Relaxed surfaces of SrIrIn2 (Cmcm)

Miller indices refer to the conventional cell with roughly a = 4.4 Å, b = 11.1 Å, c = 8.1 Å. A slab's termination, or an adsorbate's site, needn't be the most stable one. Unless it was free, the lattice is the bulk crystal's, which may come from another functional.

A (010) slab (8 In, 4 Ir and 4 Sr atoms), relaxed in r2SCAN:
16
Lattice="4.3976 0 0 0 7.9606 0 0 0 25.1751" pbc="T T F"
Sr 0 5.97 7.85
In 2.199 0.497 8.809
In 2.199 3.483 8.809
Ir 0 1.99 9.471
Ir 2.199 5.97 10.019
In 0 4.394 10.905
In 0 7.547 10.905
Sr 2.199 1.99 11.967
Sr 2.199 5.97 13.208
In 0 0.414 14.271
In 0 3.567 14.271
Ir 2.199 1.99 15.156
Ir 0 5.97 15.704
In 2.199 4.478 16.366
In 2.199 7.463 16.366
Sr 0 1.99 17.325

A (010) slab with N added as an adsorbate (16 In, 8 Ir, 1 N and 8 Sr atoms), relaxed in r2SCAN with the first 16 atoms held:
33
Lattice="-8.7953 0 0 -4.3976 -7.9606 0 0 0 25.1751" pbc="T T F"
Sr -8.795 -1.99 6.6
Sr -4.398 -1.99 6.6
In -10.994 -7.463 7.559
In -6.596 -7.463 7.559
In -10.994 -4.478 7.559
In -6.596 -4.478 7.559
Ir -8.795 -5.97 8.221
Ir -4.398 -5.97 8.221
Ir -6.596 -1.99 8.769
Ir -2.199 -1.99 8.769
In -8.795 -3.567 9.655
In -4.398 -3.567 9.655
In -8.795 -0.414 9.655
In -4.398 -0.414 9.655
Sr -10.994 -5.97 10.717
Sr -6.596 -5.97 10.717
Sr -6.596 -1.994 11.97
Sr -2.199 -1.978 11.997
In -8.835 -7.531 13.038
In -4.358 -7.531 13.038
In -8.84 -4.409 13.096
In -4.353 -4.409 13.096
Ir -6.596 -5.955 13.854
Ir -10.994 -6.07 13.964
Ir -8.806 -1.982 14.487
Ir -4.387 -1.982 14.487
In -6.596 -3.532 15.136
In -6.596 -0.597 15.14
In -2.199 -0.413 15.137
In -2.199 -3.337 15.313
N -10.994 -5.372 15.885
Sr -8.758 -5.987 16.294
Sr -4.435 -5.987 16.294

A (010) slab with N added as an adsorbate (16 In, 8 Ir, 1 N and 8 Sr atoms), relaxed in r2SCAN with the first 16 atoms held:
33
Lattice="-8.7953 0 0 -4.3976 -7.9606 0 0 0 25.1751" pbc="T T F"
Sr -8.795 -1.99 6.6
Sr -4.398 -1.99 6.6
In -10.994 -7.463 7.559
In -6.596 -7.463 7.559
In -10.994 -4.478 7.559
In -6.596 -4.478 7.559
Ir -8.795 -5.97 8.221
Ir -4.398 -5.97 8.221
Ir -6.596 -1.99 8.769
Ir -2.199 -1.99 8.769
In -8.795 -3.567 9.655
In -4.398 -3.567 9.655
In -8.795 -0.414 9.655
In -4.398 -0.414 9.655
Sr -10.994 -5.97 10.717
Sr -6.596 -5.97 10.717
Sr -6.558 -2.013 12.008
Sr -2.237 -2.013 12.008
In -4.398 -7.627 13.002
In -8.795 -7.542 12.958
In -8.795 -4.429 12.974
In -4.398 -4.507 13.107
Ir -10.992 -6.019 13.872
Ir -6.598 -6.019 13.872
Ir -8.795 -2.062 14.463
Ir -4.398 -1.857 14.613
In -6.691 -0.522 15.123
In -2.104 -0.522 15.123
In -6.745 -3.626 15.272
In -2.05 -3.626 15.272
N -4.398 -3.553 15.472
Sr -8.795 -6.255 16.064
Sr -4.398 -5.91 16.176

A (010) slab with O added as an adsorbate (16 In, 8 Ir, 1 O and 8 Sr atoms), relaxed in r2SCAN with the first 16 atoms held:
33
Lattice="-8.7953 0 0 -4.3976 -7.9606 0 0 0 25.1751" pbc="T T F"
Sr -8.795 -1.99 6.6
Sr -4.398 -1.99 6.6
In -10.994 -7.463 7.559
In -6.596 -7.463 7.559
In -10.994 -4.478 7.559
In -6.596 -4.478 7.559
Ir -8.795 -5.97 8.221
Ir -4.398 -5.97 8.221
Ir -6.596 -1.99 8.769
Ir -2.199 -1.99 8.769
In -8.795 -3.567 9.655
In -4.398 -3.567 9.655
In -8.795 -0.414 9.655
In -4.398 -0.414 9.655
Sr -10.994 -5.97 10.717
Sr -6.596 -5.97 10.717
Sr -6.596 -2.013 11.954
Sr -2.199 -1.952 12.016
In -8.811 -7.533 13.076
In -4.381 -7.533 13.076
In -8.835 -4.425 13.078
In -4.358 -4.425 13.078
Ir -6.596 -5.979 13.672
Ir -10.994 -5.981 13.949
Ir -8.802 -1.996 14.44
Ir -4.391 -1.996 14.44
In -6.596 -3.496 15.046
In -6.596 -0.498 15.105
In -2.199 -3.538 15.167
In -2.199 -0.518 15.175
Sr -8.557 -6.09 16.277
Sr -4.636 -6.09 16.277
O -6.596 -7.152 16.833
